Relaxed crystal structures

Rb2Ga2Se3 (C2/m), relaxed in r2SCAN+rVV10:
{"group": "C2/m", "cell": {"a": 7.171, "b": 12.395, "c": 9.571, "beta": 104.32}, "sites": [["Rb", "2a", 0, 0, 0], ["Rb", "2d", 0, 0.5, 0.5], ["Rb", "4g", 0, 0.3496, 0], ["Ga", "8j", 0.0428, 0.1688, 0.6315], ["Se", "4i", 0.2109, 0, 0.7315], ["Se", "8j", 0.2349, 0.1835, 0.2575]]}

RbGaSe2 (C2/c), relaxed in r2SCAN+rVV10:
{"group": "C2/c", "cell": {"a": 10.931, "b": 10.93, "c": 16.048, "beta": 99.83}, "sites": [["Rb", "8f", 0.4632, 0.1872, 0.1045], ["Rb", "8f", 0.2146, 0.0621, 0.6083], ["Ga", "8f", 0.3971, 0.1888, 0.833], ["Ga", "8f", 0.1444, 0.0639, 0.333], ["Se", "4e", 0, 0.9287, 0.25], ["Se", "4e", 0, 0.4463, 0.25], ["Se", "8f", 0.2063, 0.4376, 0.0754], ["Se", "8f", 0.2589, 0.1877, 0.2501], ["Se", "8f", 0.4557, 0.3126, 0.5729]]}

Rb3AuSe2 (R-3c), relaxed in r2SCAN+rVV10:
{"group": "R-3c", "cell": {"a": 9.269, "c": 18.459}, "sites": [["Au", "6b", 0, 0, 0], ["Se", "12c", 0, 0, 0.1317], ["Rb", "18e", 0.2902, 0, 0.25]]}

Rb2ZnSe2 (Ibam), relaxed in r2SCAN+rVV10:
{"group": "Ibam", "cell": {"a": 7.099, "b": 13.622, "c": 6.514}, "sites": [["Zn", "4a", 0, 0, 0.25], ["Rb", "8j", 0.1713, 0.3548, 0], ["Se", "8j", 0.1834, 0.1008, 0]]}
